Relaxed point defects in La8Si5ON14 (P-1)

Each is one defect in a periodic cell, named by the atoms that it adds and removes. Nearby atoms may have rearranged, and its site needn't be the most stable one. Unless it was free, the lattice is the bulk crystal's, which may come from another functional.

O in place of one Si atom (La32N56O5Si19, charge -4), loosely relaxed in r2SCAN:
112
Lattice="-11.497 0.0023 -0.0002 -5.5757 11.394 0.0148 -0.0016 -5.0963 -12.4745" pbc="T T T"
Si -12.732 2.673 -12.052
N -2.924 -1.118 -11.965
Si -6.971 2.646 -12.023
La -15.402 4.396 -11.998
N -5.765 -1.431 -11.945
La -9.65 4.433 -11.887
N -11.515 -1.557 -11.768
N -8.695 -1.248 -11.775
N -7.215 4.237 -11.396
N -13.009 4.252 -11.384
La -4.263 1.093 -11.293
La -10.005 1.123 -11.229
Si -12.311 5.792 -11.173
Si -6.528 5.772 -11.185
N -2.143 -4.431 -10.929
N -13.532 6.951 -10.853
N -12.624 1.459 -10.835
N -6.906 1.468 -10.769
La -4.299 -3.464 -10.453
La -10.05 -3.317 -10.393
La -12.946 -0.796 -9.968
N -11.071 5.776 -9.971
La -7.123 -0.795 -9.899
N -5.347 5.714 -9.896
N -4.017 3.169 -9.66
N -9.817 3.227 -9.469
O -4.322 -0.171 -9.184
O -9.998 0.007 -9.071
La -13.134 3.135 -8.993
La -7.432 3.128 -8.915
Si -4.541 4.612 -8.846
Si -10.317 4.773 -8.707
N -5.659 -2.507 -8.536
N -11.437 -2.343 -8.502
N -2.85 -2.351 -8.421
La -7.065 6.998 -8.409
La -12.784 6.906 -8.346
N -8.68 -2.33 -8.23
Si -4.311 -1.524 -8.138
Si -10.096 -1.341 -8.056
N -9.021 5.751 -8.126
N -14.826 5.468 -7.872
N -11.619 4.451 -7.606
N -6.879 0.712 -7.531
N -13.086 1.001 -7.461
La -4.545 1.448 -7.357
N -5.431 4.073 -7.41
La -10.341 1.784 -7.225
N -8.308 2.853 -6.552
La -1.47 -1.342 -6.469
N -4.394 -0.973 -6.518
N -10.406 -0.77 -6.473
Si -3.921 4.519 -6.5
La -7.05 -1.491 -6.412
N -2.85 3.179 -6.205
Si -7.312 1.57 -6.102
La -9.743 7.203 -6.134
La -15.697 7.625 -6.072
Si -13.278 1.824 -5.98
N -12.452 7.208 -5.96
N -6.885 7.185 -5.98
La -6.974 4.606 -5.389
La -12.323 4.802 -5.322
O -9.558 4.889 -5.308
N -11.721 2.253 -5.165
N -5.856 2.148 -5.149
N -4.232 5.332 -5.035
N -7.888 0.625 -4.721
N -2.363 0.924 -4.579
Si -12.741 7.726 -4.334
Si -6.97 7.678 -4.331
N -14.208 8.621 -4.296
La -9.934 -0.734 -4.159
N -10.222 5.646 -4.241
La -4.225 -0.815 -4.136
N -8.366 8.641 -4.07
N -5.593 8.628 -3.914
N -11.471 8.774 -3.819
Si -6.789 1.613 -3.735
Si -12.548 1.709 -3.684
La -3.95 3.183 -3.562
La -9.808 3.374 -3.355
O -7.041 6.294 -3.364
O -12.947 6.41 -3.313
N -7.42 3.04 -2.943
N -13.021 3.152 -2.841
N -11.638 0.614 -2.717
N -5.869 0.607 -2.688
La -4.102 7.048 -2.565
La -9.889 7.182 -2.443
La -6.956 9.638 -1.964
La -12.678 9.718 -1.931
N -9.241 -0.579 -1.654
N -4.452 4.793 -1.722
N -3.523 -0.662 -1.619
Si -10.509 0.534 -1.375
Si -4.752 0.514 -1.366
N -10.202 4.887 -1.419
La -12.796 5.206 -1.202
La -7.048 5.209 -1.203
N -4.081 2.039 -1.051
N -9.9 2.085 -1.044
N -14.125 7.47 -0.572
N -5.56 7.711 -0.557
La -7.437 1.915 -0.525
La -1.638 1.915 -0.52
N -8.363 7.458 -0.525
N -11.298 7.846 -0.516
Si -4.337 3.634 -0.438
Si -10.104 3.623 -0.273
N -11.394 11.344 -0.1
N -5.605 11.309 -0.104

O in place of one Si atom (La32N56O5Si19, charge -6), loosely relaxed in r2SCAN:
112
Lattice="-11.497 0.0023 -0.0002 -5.5757 11.394 0.0148 -0.0016 -5.0963 -12.4745" pbc="T T T"
Si -12.721 2.588 -12.088
N -5.81 -1.474 -11.964
Si -6.989 2.669 -11.989
La -9.717 4.336 -11.958
La -15.333 4.438 -11.98
N -11.482 -1.473 -11.882
N -2.991 -1.212 -11.867
N -8.689 -1.4 -11.709
N -12.886 4.199 -11.446
N -7.299 4.269 -11.36
La -9.99 1.033 -11.324
La -4.188 1.105 -11.339
Si -12.286 5.762 -11.181
Si -6.547 5.788 -11.174
N -2.092 -4.357 -10.888
N -13.574 6.845 -10.87
N -12.646 1.481 -10.777
N -6.982 1.493 -10.734
La -4.276 -3.422 -10.48
La -10.046 -3.326 -10.438
La -12.938 -0.789 -10.03
N -11.064 5.772 -9.957
La -7.121 -0.781 -9.917
N -5.353 5.7 -9.899
N -3.94 3.174 -9.706
N -9.928 3.203 -9.392
O -4.388 -0.175 -9.193
O -10.007 -0.002 -9.125
La -13.089 3.153 -8.999
La -7.544 3.189 -8.867
Si -4.529 4.587 -8.892
Si -10.319 4.78 -8.688
N -5.678 -2.51 -8.593
N -11.425 -2.35 -8.571
N -2.855 -2.318 -8.421
La -12.796 6.932 -8.366
La -7.045 7.034 -8.373
N -8.679 -2.32 -8.265
Si -4.343 -1.538 -8.13
Si -10.1 -1.345 -8.112
N -8.936 5.635 -8.102
N -14.801 5.405 -7.906
N -7.048 0.85 -7.515
N -12.993 0.978 -7.502
N -5.445 4.038 -7.478
La -4.634 1.439 -7.397
N -11.518 4.682 -7.44
La -10.359 1.713 -7.225
Si -3.949 4.446 -6.57
La -1.472 -1.372 -6.484
N -4.501 -0.915 -6.543
N -10.392 -0.776 -6.526
La -7.098 -1.432 -6.416
N -8.439 2.967 -6.32
N -2.918 3.053 -6.339
La -9.94 6.602 -6.083
Si -7.387 1.669 -6.035
Si -13.292 1.767 -6.02
N -12.623 7.257 -5.976
N -6.645 7.272 -5.979
La -15.603 7.69 -6.048
La -6.752 4.689 -5.273
La -12.787 4.825 -5.278
N -5.85 2.145 -5.163
N -11.768 2.253 -5.167
N -4.162 5.247 -5.091
N -7.903 0.688 -4.667
N -2.362 0.837 -4.636
O -8.74 5.507 -4.577
Si -12.806 7.784 -4.352
N -14.113 8.899 -4.366
Si -6.825 7.752 -4.33
La -4.205 -0.916 -4.167
La -9.96 -0.629 -4.169
N -8.256 8.649 -4.024
N -5.505 8.784 -3.937
N -11.155 5.32 -3.838
N -11.427 8.628 -3.763
Si -6.745 1.614 -3.719
Si -12.594 1.671 -3.701
La -9.762 3.513 -3.642
La -4.041 3.106 -3.476
O -13.438 6.574 -3.37
O -6.632 6.456 -3.255
N -13.173 3.064 -2.851
N -7.223 3.063 -2.877
N -5.819 0.548 -2.73
N -11.711 0.593 -2.691
La -9.743 7.07 -2.61
La -4.177 7.078 -2.514
La -12.693 9.677 -1.963
La -6.948 9.65 -1.936
N -9.254 -0.586 -1.666
N -4.471 4.79 -1.679
La -12.494 5.252 -1.652
N -9.105 10.688 -1.589
Si -10.533 0.529 -1.392
Si -4.739 0.481 -1.374
N -9.898 4.895 -1.396
La -7.048 5.156 -1.236
N -4.098 2.021 -1.06
N -9.896 2.067 -1.114
La -7.44 1.873 -0.553
N -14.142 7.481 -0.565
N -8.344 7.49 -0.551
N -11.3 7.664 -0.598
La -1.621 1.987 -0.514
Si -4.355 3.615 -0.417
N -5.53 7.781 -0.448
Si -10.028 3.585 -0.33
N -11.388 11.34 -0.107
N -5.602 11.315 -0.087

O in place of one Si atom (La32N56O5Si19, charge +1, atomic moments summing to 0.7 μB), loosely relaxed in r2SCAN:
112
Lattice="-11.497 0.0023 -0.0002 -5.5757 11.394 0.0148 -0.0016 -5.0963 -12.4745" pbc="T T T"
N -5.752 -5.078 -12.466
N -11.445 -5.005 -12.414
Si -12.763 2.7 -12.075
Si -6.969 2.674 -12.073
La -15.45 4.385 -11.978
La -9.629 4.428 -11.961
N -11.509 -1.469 -11.919
N -5.754 -1.386 -11.892
N -8.694 -1.177 -11.856
N -2.929 -1.143 -11.881
N -13.014 4.283 -11.411
N -7.157 4.268 -11.433
La -4.195 1.112 -11.266
La -9.98 1.152 -11.298
Si -12.32 5.807 -11.128
Si -6.537 5.812 -11.11
N -7.954 -4.396 -10.826
N -12.823 1.52 -10.824
N -6.984 1.5 -10.806
N -7.799 6.937 -10.813
La -10.073 -3.324 -10.546
La -4.338 -3.321 -10.525
La -7.156 -0.727 -9.983
La -12.79 -0.666 -9.922
N -11.178 5.713 -9.795
N -5.411 5.742 -9.768
N -9.7 3.223 -9.654
N -4.029 3.186 -9.617
O -10.484 0.197 -9.342
O -4.419 -0.107 -9.127
La -13.166 3.166 -9.005
La -7.367 3.153 -9.015
Si -10.27 4.626 -8.811
Si -4.528 4.634 -8.789
N -5.762 -2.435 -8.513
N -2.924 -2.348 -8.3
La -12.815 6.976 -8.334
La -7.149 6.987 -8.329
N -11.307 -2.491 -8.25
N -8.842 -2.418 -8.157
Si -4.395 -1.456 -8.111
O -10.119 -1.842 -7.8
N -14.723 5.407 -7.849
N -9.009 5.436 -7.841
N -12.945 0.933 -7.462
N -7.21 0.93 -7.477
La -10.377 1.418 -7.48
N -11.137 4.04 -7.379
La -4.634 1.51 -7.285
N -5.388 4.085 -7.337
N -10.195 -1.137 -6.539
N -4.541 -0.914 -6.483
Si -9.616 4.448 -6.498
Si -3.844 4.472 -6.482
La -7.159 -1.339 -6.351
La -1.596 -1.34 -6.373
N -14.272 3.12 -6.255
N -8.524 3.122 -6.275
Si -13.197 1.771 -5.988
Si -7.493 1.763 -6.003
N -12.481 7.168 -5.953
N -6.78 7.166 -5.958
La -15.654 7.576 -6.01
La -9.909 7.579 -5.997
La -6.702 4.735 -5.163
N -11.673 2.179 -5.123
N -5.943 2.171 -5.146
La -12.439 4.74 -5.149
N -9.909 5.259 -5.017
N -4.133 5.28 -5
N -8.083 0.831 -4.621
N -2.321 0.831 -4.621
Si -12.706 7.725 -4.335
Si -6.962 7.725 -4.339
N -14.151 8.639 -4.175
N -8.407 8.641 -4.17
La -9.995 -0.754 -4.086
La -4.251 -0.729 -4.07
N -11.386 8.744 -3.916
N -5.634 8.732 -3.921
Si -12.558 1.666 -3.669
Si -6.808 1.663 -3.683
La -9.687 3.149 -3.466
La -3.949 3.151 -3.447
O -12.719 6.378 -3.324
O -6.975 6.376 -3.331
N -13.089 3.123 -2.87
N -7.317 3.13 -2.891
N -11.679 0.613 -2.633
N -5.926 0.613 -2.643
La -9.896 7.109 -2.47
La -4.128 7.093 -2.496
La -6.988 9.665 -1.957
La -12.74 9.67 -1.946
N -9.347 -0.665 -1.686
N -10.137 4.831 -1.67
N -4.391 4.821 -1.687
N -3.53 -0.601 -1.628
Si -10.512 0.547 -1.333
Si -4.773 0.542 -1.323
La -12.81 5.204 -1.18
La -7.048 5.229 -1.201
N -9.8 2.067 -1.063
N -4.126 2.079 -1.019
N -14.114 7.537 -0.651
N -8.334 7.553 -0.647
La -1.674 1.93 -0.487
La -7.371 1.967 -0.503
N -5.531 7.711 -0.546
N -11.31 7.787 -0.536
Si -10.072 3.657 -0.409
Si -4.325 3.68 -0.397

O in place of one Si atom (La32N56O5Si19, charge -1, atomic moments summing to 0.8 μB), loosely relaxed in r2SCAN:
112
Lattice="-11.497 0.0023 -0.0002 -5.5757 11.394 0.0148 -0.0016 -5.0963 -12.4745" pbc="T T T"
Si -12.713 2.671 -12.052
Si -7.044 2.663 -11.965
N -11.559 -1.393 -11.92
N -5.817 -1.39 -11.911
N -8.741 -1.159 -11.902
N -2.964 -1.117 -11.922
La -9.8 4.445 -11.889
La -15.282 4.51 -11.922
La -10.053 1.019 -11.305
N -12.83 4.227 -11.314
N -7.385 4.257 -11.328
La -4.275 1.183 -11.239
Si -12.368 5.873 -11.181
Si -6.588 5.756 -11.126
N -13.795 6.823 -11
N -2.134 -4.384 -10.826
N -12.642 1.468 -10.818
La -10.174 -3.351 -10.556
N -6.942 1.555 -10.647
La -4.368 -3.353 -10.464
La -13.003 -0.775 -9.958
N -11.221 6.15 -9.962
La -7.228 -0.764 -9.95
N -5.391 5.634 -9.854
N -3.904 3.163 -9.642
N -10.004 2.771 -9.437
O -9.99 -0.12 -9.115
O -4.255 -0.104 -9.122
La -12.999 3.154 -9
La -7.39 3.198 -8.893
O -10.148 3.996 -8.858
Si -4.477 4.592 -8.838
N -11.502 -2.364 -8.617
N -5.76 -2.353 -8.539
La -12.823 7.021 -8.416
N -8.697 -2.411 -8.308
La -7.039 7.049 -8.346
N -2.965 -2.399 -8.219
Si -10.121 -1.484 -8.137
Si -4.383 -1.443 -8.087
N -14.735 5.428 -7.877
N -12.872 0.951 -7.479
N -7.135 0.979 -7.479
N -10.898 3.967 -7.498
N -5.355 4.032 -7.403
La -4.582 1.503 -7.298
La -10.304 1.392 -7.191
N -8.556 5.665 -7.214
N -10.321 -0.994 -6.488
N -4.606 -0.869 -6.482
Si -9.522 4.501 -6.471
Si -3.824 4.468 -6.524
La -7.137 -1.36 -6.447
La -1.414 -1.386 -6.435
N -14.224 3.139 -6.329
N -8.5 3.099 -6.317
La -9.856 7.536 -6.054
La -15.518 7.603 -6.059
Si -13.192 1.777 -6.017
Si -7.424 1.791 -5.999
N -12.47 7.18 -5.951
N -6.444 7.373 -5.921
La -6.718 4.867 -5.324
N -11.692 2.224 -5.138
N -5.935 2.268 -5.139
La -12.503 4.785 -5.094
N -10.09 5.12 -4.961
N -4.101 5.256 -5.039
N -8.066 0.864 -4.648
N -2.341 0.872 -4.65
Si -12.686 7.744 -4.332
Si -6.862 7.787 -4.302
N -14.139 8.641 -4.174
N -8.372 8.602 -4.231
La -9.979 -0.767 -4.076
La -4.177 -0.783 -4.103
N -11.366 8.729 -3.856
Si -12.587 1.689 -3.686
Si -6.805 1.697 -3.7
N -5.618 8.781 -3.663
La -9.727 3.146 -3.483
La -4.021 3.172 -3.463
O -6.96 6.376 -3.374
O -12.763 6.393 -3.31
N -13.123 3.141 -2.886
N -7.363 3.109 -2.85
N -5.851 0.636 -2.756
N -11.7 0.622 -2.672
La -9.89 7.103 -2.471
La -4.146 7.145 -2.436
La -12.69 9.698 -1.963
La -6.963 9.661 -1.822
N -9.285 -0.588 -1.656
N -10.19 4.825 -1.687
N -4.454 4.83 -1.69
N -9.16 10.741 -1.538
Si -10.561 0.519 -1.351
Si -4.81 0.536 -1.36
La -12.866 5.194 -1.172
La -7.068 5.195 -1.228
N -9.938 2.06 -1.025
N -4.151 2.066 -1.014
N -11.304 7.768 -0.571
La -7.49 1.918 -0.538
La -1.713 1.906 -0.496
N -8.403 7.423 -0.517
N -14.128 7.542 -0.548
Si -10.138 3.657 -0.426
Si -4.381 3.678 -0.396
N -5.597 7.787 -0.449
N -5.939 -0.056 -0.194
N -5.644 11.301 -0.047

O in place of one Si atom (La32N56O5Si19, charge -3, atomic moments summing to 0.7 μB), loosely relaxed in r2SCAN:
112
Lattice="-11.497 0.0023 -0.0002 -5.5757 11.394 0.0148 -0.0016 -5.0963 -12.4745" pbc="T T T"
Si -12.734 2.641 -12.071
Si -6.992 2.64 -12.021
La -15.403 4.388 -11.996
N -11.508 -1.464 -11.916
N -5.78 -1.403 -11.943
N -8.707 -1.19 -11.865
N -2.934 -1.154 -11.929
La -9.671 4.403 -11.889
N -13 4.231 -11.425
N -7.233 4.242 -11.402
La -10.006 1.086 -11.255
La -4.267 1.098 -11.293
Si -12.326 5.774 -11.175
Si -6.535 5.772 -11.171
N -2.141 -4.425 -10.896
N -13.558 6.932 -10.875
N -12.628 1.466 -10.82
N -6.963 1.489 -10.74
La -10.08 -3.315 -10.497
La -4.299 -3.483 -10.424
La -12.948 -0.791 -9.991
La -7.146 -0.789 -9.933
N -11.12 5.748 -9.936
N -5.357 5.707 -9.881
N -4.02 3.157 -9.663
N -9.803 3.26 -9.404
O -4.375 -0.155 -9.169
O -10.011 0.005 -9.108
La -13.138 3.142 -9.001
La -7.462 3.138 -8.903
Si -4.54 4.599 -8.854
Si -10.342 4.792 -8.652
N -11.434 -2.348 -8.587
N -5.671 -2.511 -8.545
N -2.867 -2.33 -8.373
La -12.821 6.943 -8.371
La -7.048 7.02 -8.393
N -8.676 -2.324 -8.29
Si -4.342 -1.505 -8.131
Si -10.098 -1.355 -8.111
N -9.103 5.836 -8.039
N -14.802 5.42 -7.877
N -7.039 0.847 -7.497
N -13.023 0.981 -7.49
N -11.597 4.428 -7.512
N -5.443 4.07 -7.412
La -4.616 1.447 -7.33
La -10.349 1.785 -7.235
La -1.428 -1.343 -6.473
N -4.506 -0.958 -6.513
N -10.367 -0.828 -6.503
Si -3.929 4.478 -6.523
La -7.115 -1.436 -6.427
N -8.418 2.989 -6.284
N -2.882 3.108 -6.253
La -9.809 7.281 -6.216
La -15.634 7.633 -6.07
Si -7.392 1.661 -6.018
Si -13.276 1.779 -6.006
N -6.758 7.229 -5.99
N -12.536 7.264 -5.986
La -6.819 4.662 -5.306
La -12.591 4.778 -5.339
N -11.743 2.254 -5.166
N -5.853 2.13 -5.138
N -4.156 5.299 -5.048
N -10.366 5.345 -4.683
N -7.944 0.693 -4.638
N -2.339 0.851 -4.618
O -9.04 5.458 -4.515
Si -12.73 7.73 -4.336
Si -6.906 7.71 -4.34
N -14.189 8.625 -4.214
La -4.207 -0.842 -4.138
La -9.961 -0.745 -4.143
N -8.359 8.581 -4.057
N -5.587 8.734 -3.927
N -11.425 8.718 -3.814
Si -6.75 1.6 -3.702
Si -12.568 1.688 -3.695
La -3.985 3.132 -3.503
La -9.691 3.178 -3.513
O -12.862 6.37 -3.353
O -6.767 6.354 -3.342
N -7.299 3.047 -2.894
N -13.114 3.102 -2.852
N -11.645 0.623 -2.707
N -5.842 0.557 -2.691
La -4.142 7.049 -2.559
La -9.902 7.147 -2.453
La -6.961 9.627 -1.95
La -12.705 9.695 -1.945
N -9.273 -0.624 -1.656
N -10.135 4.82 -1.669
N -4.401 4.783 -1.705
N -9.074 10.732 -1.581
Si -10.509 0.526 -1.376
Si -4.746 0.487 -1.348
La -12.828 5.172 -1.235
La -7.047 5.191 -1.242
N -9.845 2.063 -1.088
N -4.119 2.03 -1.029
N -14.124 7.442 -0.593
N -8.371 7.453 -0.558
La -7.395 1.917 -0.523
La -1.67 1.891 -0.532
N -5.561 7.702 -0.525
N -11.292 7.783 -0.541
Si -10.083 3.642 -0.417
Si -4.34 3.63 -0.413
N -11.382 11.326 -0.08
N -5.591 11.349 -0.068

O in place of one Si atom (La32N56O5Si19, charge -5, atomic moments summing to 0.8 μB), relaxed in r2SCAN:
112
Lattice="-11.497 0.0023 -0.0002 -5.5757 11.394 0.0148 -0.0016 -5.0963 -12.4745" pbc="T T T"
Si -12.723 2.663 -12.061
N -5.783 -1.368 -11.983
Si -6.994 2.641 -12.01
La -15.375 4.413 -11.995
N -2.932 -1.139 -11.95
La -9.686 4.395 -11.921
N -11.522 -1.578 -11.83
N -8.722 -1.262 -11.819
N -12.958 4.24 -11.368
N -7.268 4.243 -11.391
La -9.998 1.075 -11.313
La -4.275 1.114 -11.294
Si -12.288 5.794 -11.174
Si -6.551 5.769 -11.181
N -2.148 -4.418 -10.903
N -13.53 6.935 -10.862
N -12.614 1.448 -10.848
N -6.961 1.504 -10.72
La -4.295 -3.407 -10.479
La -10.059 -3.325 -10.439
La -12.942 -0.794 -9.986
N -11.024 5.8 -9.978
La -7.156 -0.779 -9.935
N -5.367 5.702 -9.898
N -4.005 3.154 -9.699
N -9.879 3.213 -9.422
O -4.358 -0.169 -9.184
O -10.017 -0.017 -9.142
La -13.135 3.138 -8.985
La -7.519 3.17 -8.875
Si -4.547 4.585 -8.886
Si -10.337 4.772 -8.687
N -5.69 -2.483 -8.589
N -11.434 -2.354 -8.52
N -2.863 -2.337 -8.435
La -12.774 6.918 -8.359
La -7.067 7.013 -8.391
N -8.683 -2.331 -8.282
Si -4.336 -1.535 -8.13
Si -10.089 -1.345 -8.107
N -8.977 5.632 -8.041
N -14.807 5.405 -7.923
N -11.643 4.565 -7.568
N -7.047 0.842 -7.511
N -12.997 0.959 -7.494
N -5.444 4.046 -7.453
La -4.632 1.435 -7.37
La -10.354 1.729 -7.24
Si -3.933 4.459 -6.57
La -1.421 -1.374 -6.473
N -4.491 -0.935 -6.533
N -10.351 -0.756 -6.525
La -7.07 -1.462 -6.415
N -8.448 2.95 -6.268
N -2.894 3.07 -6.325
La -15.596 7.662 -6.079
Si -7.392 1.643 -6.024
Si -13.281 1.761 -6.016
La -9.732 6.814 -6.038
N -6.802 7.195 -5.981
N -12.683 7.261 -5.976
La -6.767 4.656 -5.258
La -12.692 4.801 -5.324
N -5.846 2.135 -5.16
N -11.752 2.251 -5.174
N -4.127 5.277 -5.095
N -7.873 0.636 -4.653
N -2.354 0.855 -4.621
N -10.763 5.457 -4.426
Si -12.804 7.744 -4.327
Si -6.862 7.723 -4.339
La -4.191 -0.908 -4.16
La -9.964 -0.667 -4.161
O -8.651 5.464 -4.214
N -14.214 8.717 -4.232
N -5.585 8.844 -4.065
N -8.324 8.55 -3.973
N -11.464 8.704 -3.832
Si -6.728 1.592 -3.716
Si -12.573 1.688 -3.699
La -9.729 3.428 -3.6
La -3.992 3.111 -3.509
O -13.118 6.457 -3.286
O -6.461 6.471 -3.278
N -7.247 3.038 -2.889
N -13.129 3.101 -2.859
N -5.79 0.546 -2.731
N -11.691 0.607 -2.695
La -4.114 7.099 -2.571
La -9.936 7.058 -2.534
La -6.968 9.611 -1.962
La -12.7 9.712 -1.966
N -9.269 -0.6 -1.66
N -4.38 4.801 -1.735
N -3.481 -0.65 -1.591
N -10.231 4.87 -1.482
Si -10.526 0.531 -1.387
Si -4.735 0.495 -1.365
La -7.022 5.212 -1.325
La -12.839 5.19 -1.229
N -9.873 2.068 -1.106
N -4.12 2.041 -1.032
N -8.353 7.43 -0.565
N -14.136 7.489 -0.554
N -11.304 7.819 -0.558
La -7.43 1.928 -0.544
La -1.656 1.886 -0.539
N -5.544 7.735 -0.49
Si -10.116 3.598 -0.357
Si -4.335 3.655 -0.442
N -11.401 11.327 -0.122
N -5.604 11.325 -0.083

N in place of one O atom (La32N57O3Si20, charge -1), relaxed in r2SCAN:
112
Lattice="-11.497 0.0023 -0.0002 -5.5757 11.394 0.0148 -0.0016 -5.0963 -12.4745" pbc="T T T"
Si -12.737 2.665 -12.062
Si -6.977 2.653 -12.059
La -15.41 4.397 -11.965
La -9.657 4.384 -11.96
N -11.521 -1.462 -11.934
N -5.77 -1.429 -11.902
N -8.683 -1.179 -11.937
N -2.946 -1.164 -11.878
N -12.978 4.249 -11.4
N -7.212 4.242 -11.413
La -4.256 1.101 -11.254
La -10.018 1.085 -11.218
Si -12.31 5.786 -11.128
Si -6.555 5.78 -11.128
N -12.689 1.494 -10.797
N -6.923 1.487 -10.789
N -7.792 6.932 -10.832
N -13.535 6.952 -10.829
La -10.106 -3.329 -10.507
La -4.365 -3.337 -10.518
La -12.874 -0.772 -9.947
La -7.262 -0.774 -9.947
N -11.147 5.715 -9.817
N -5.398 5.701 -9.814
N -9.733 3.203 -9.627
N -4.001 3.172 -9.607
N -10.075 -0.095 -9.196
O -4.333 -0.082 -9.116
La -13.136 3.14 -8.994
La -7.391 3.136 -9.001
Si -10.27 4.635 -8.804
Si -4.523 4.623 -8.796
N -5.722 -2.418 -8.578
N -11.45 -2.495 -8.517
La -12.836 7.035 -8.353
La -7.097 7.036 -8.365
N -2.937 -2.352 -8.283
N -8.687 -2.406 -8.19
Si -10.127 -1.438 -8.121
Si -4.385 -1.445 -8.118
N -14.74 5.425 -7.851
N -9.003 5.434 -7.843
N -12.947 0.986 -7.461
N -7.164 0.981 -7.453
La -10.371 1.466 -7.36
N -11.146 4.079 -7.362
La -4.631 1.511 -7.28
N -5.393 4.084 -7.347
N -10.382 -0.931 -6.473
N -4.604 -0.911 -6.493
Si -9.611 4.481 -6.493
Si -3.855 4.497 -6.484
La -7.181 -1.344 -6.419
La -1.439 -1.343 -6.429
N -14.283 3.15 -6.233
N -8.53 3.143 -6.247
La -15.649 7.643 -6.072
Si -13.212 1.798 -5.979
Si -7.47 1.793 -5.98
N -12.433 7.186 -5.954
N -6.733 7.195 -5.954
La -9.875 7.613 -6.026
La -12.437 4.776 -5.169
La -6.695 4.778 -5.177
N -11.692 2.225 -5.109
N -5.933 2.215 -5.118
N -9.894 5.288 -5.009
N -4.148 5.3 -5.003
N -8.076 0.869 -4.607
N -2.335 0.865 -4.615
Si -12.693 7.74 -4.343
Si -6.947 7.737 -4.332
N -14.143 8.647 -4.21
N -8.401 8.635 -4.177
La -9.987 -0.74 -4.107
La -4.229 -0.747 -4.098
N -11.37 8.732 -3.878
N -5.624 8.727 -3.871
Si -12.561 1.678 -3.664
Si -6.8 1.679 -3.667
La -9.686 3.15 -3.483
La -3.948 3.159 -3.458
O -12.753 6.387 -3.331
O -6.982 6.376 -3.331
N -7.321 3.13 -2.859
N -13.094 3.123 -2.847
N -11.68 0.6 -2.653
N -5.916 0.604 -2.655
La -9.887 7.09 -2.473
La -4.13 7.09 -2.503
La -12.713 9.667 -1.942
La -6.962 9.66 -1.934
N -10.177 4.807 -1.709
N -4.4 4.816 -1.678
N -9.294 -0.641 -1.631
N -3.532 -0.625 -1.628
Si -10.519 0.524 -1.339
Si -4.769 0.526 -1.331
La -12.815 5.192 -1.182
La -7.064 5.194 -1.182
N -9.848 2.058 -1.078
N -4.114 2.064 -1.04
N -14.124 7.484 -0.59
N -8.351 7.492 -0.612
N -11.319 7.784 -0.575
La -7.419 1.914 -0.5
La -1.676 1.904 -0.496
N -5.541 7.746 -0.547
Si -10.092 3.647 -0.435
Si -4.341 3.657 -0.4
N -11.498 0.01 -0.002
N -11.331 11.387 0.006

N in place of one La atom (La31N57O4Si20, charge +2), loosely relaxed in r2SCAN:
112
Lattice="-11.497 0.0023 -0.0002 -5.5757 11.394 0.0148 -0.0016 -5.0963 -12.4745" pbc="T T T"
N -11.303 6.294 -12.455
N -11.513 -1.416 -11.929
N -5.783 -1.317 -11.918
N -2.935 -1.082 -11.91
Si -12.945 2.607 -11.921
La -15.389 4.522 -11.896
N -8.692 -1.172 -11.804
Si -6.758 2.776 -11.789
N -12.954 4.211 -11.535
La -4.19 1.029 -11.272
N -7.118 4.307 -11.311
Si -12.237 5.706 -11.164
Si -6.503 5.863 -11.079
La -9.98 1.16 -10.939
N -13.563 6.815 -10.874
N -2.035 -4.277 -10.765
N -12.555 1.465 -10.792
N -7.266 1.51 -10.833
La -4.329 -3.62 -10.552
La -10.081 -3.327 -10.537
La -12.917 -0.899 -9.975
La -7.155 -0.837 -9.957
N -5.308 5.749 -9.797
N -11.255 5.622 -9.746
N -3.974 3.171 -9.636
N -9.861 2.998 -9.361
O -4.391 -0.09 -9.173
O -10.148 -0.087 -9.062
La -13.123 3.162 -8.87
La -7.521 3.238 -8.872
Si -10.323 4.569 -8.789
Si -4.501 4.613 -8.788
N -5.652 -2.526 -8.626
N -11.442 -2.443 -8.554
La -12.883 7.015 -8.397
N -8.656 -2.317 -8.334
La -7.015 7.039 -8.303
N -2.913 -2.34 -8.229
Si -4.385 -1.451 -8.18
Si -10.121 -1.467 -8.086
N -8.997 5.398 -7.905
N -14.709 5.37 -7.812
N -12.896 1.002 -7.46
N -7.22 1.032 -7.438
La -4.673 1.505 -7.29
N -11.171 4.149 -7.272
N -5.403 4.09 -7.346
La -10.369 1.518 -7.178
N -4.686 -0.902 -6.563
N -10.297 -0.964 -6.453
Si -9.603 4.528 -6.484
Si -3.872 4.461 -6.459
La -7.231 -1.306 -6.425
La -1.444 -1.329 -6.402
La -9.969 7.72 -6.278
N -2.811 3.102 -6.243
N -8.526 3.197 -6.177
Si -13.221 1.782 -5.971
N -12.542 7.262 -5.974
La -15.595 7.593 -6.006
Si -7.474 1.823 -5.939
N -6.589 7.156 -5.911
La -12.497 4.776 -5.212
N -11.694 2.247 -5.098
N -5.934 2.203 -5.091
La -6.672 4.794 -5.107
N -4.113 5.265 -4.964
N -9.856 5.356 -5.007
N -2.291 0.83 -4.62
N -8.111 0.904 -4.569
N -8.451 8.639 -4.408
Si -12.692 7.762 -4.326
Si -6.973 7.775 -4.343
La -10.009 -0.782 -4.06
La -4.237 -0.736 -4.116
N -14.176 8.579 -4.065
N -11.379 8.773 -3.897
N -5.684 8.755 -3.787
Si -12.554 1.68 -3.659
Si -6.799 1.679 -3.628
La -9.665 3.072 -3.454
La -3.965 3.103 -3.422
O -12.526 6.372 -3.351
O -7.171 6.447 -3.284
La -9.874 6.809 -3.12
N -13.092 3.129 -2.842
N -7.308 3.143 -2.822
N -5.921 0.614 -2.605
N -11.624 0.65 -2.641
La -4.186 7.074 -2.515
La -12.724 9.782 -1.946
N -3.387 -0.428 -1.795
La -7.007 9.829 -1.835
N -4.424 4.798 -1.703
N -9.248 -0.578 -1.601
N -10.052 4.91 -1.647
Si -4.716 0.492 -1.289
Si -10.481 0.587 -1.322
La -12.811 5.102 -1.232
N -9.82 2.128 -1.058
La -7.072 5.157 -1.132
N -4.13 2.056 -0.921
N -8.691 7.895 -0.764
N -14.041 7.382 -0.658
N -11.046 7.98 -0.672
N -9.858 8.045 -0.654
La -7.384 1.878 -0.468
La -1.677 1.89 -0.512
N -5.619 7.639 -0.513
Si -10.053 3.719 -0.376
Si -4.346 3.665 -0.388
N -11.469 0.034 -0.004
